Relaxed crystal structures

BaSrHgTe3 (Pnma), relaxed in r2SCAN+rVV10:
{"group": "Pnma", "cell": {"a": 9.746, "b": 4.629, "c": 19.08}, "sites": [["Sr", "4c", 0.4364, 0.25, 0.7181], ["Ba", "4c", 0.2554, 0.25, 0.4675], ["Hg", "4c", 0.3688, 0.25, 0.1374], ["Te", "4c", 0.2971, 0.25, 0.2803], ["Te", "4c", 0.1035, 0.25, 0.0786], ["Te", "4c", 0.9822, 0.25, 0.5981]]}

BaAgScTe3 (Pnma), relaxed in r2SCAN+rVV10:
{"group": "Pnma", "cell": {"a": 14.837, "b": 4.396, "c": 11.314}, "sites": [["Ba", "4c", 0.2273, 0.25, 0.4516], ["Sc", "4c", 0.0161, 0.25, 0.167], ["Ag", "4c", 0.9919, 0.25, 0.5857], ["Te", "4c", 0.8915, 0.25, 0.3655], ["Te", "4c", 0.8585, 0.25, 0.7639], ["Te", "4c", 0.0956, 0.25, 0.9315]]}

CsBeScTe3 (Cmcm), relaxed in r2SCAN:
{"group": "Cmcm", "cell": {"a": 4.178, "b": 17.098, "c": 11.167}, "sites": [["Cs", "4c", 0, 0.742, 0.25], ["Sc", "4a", 0, 0, 0], ["Be", "4c", 0, 0.4641, 0.25], ["Te", "4c", 0, 0.0523, 0.25], ["Te", "8f", 0, 0.3874, 0.0639]]}

CsCdScTe3 (Cmcm), relaxed in r2SCAN+rVV10:
{"group": "Cmcm", "cell": {"a": 4.364, "b": 16.752, "c": 11.481}, "sites": [["Cs", "4c", 0, 0.7512, 0.25], ["Sc", "4a", 0, 0, 0], ["Cd", "4c", 0, 0.4582, 0.25], ["Te", "4c", 0, 0.0639, 0.25], ["Te", "8f", 0, 0.3806, 0.0374]]}
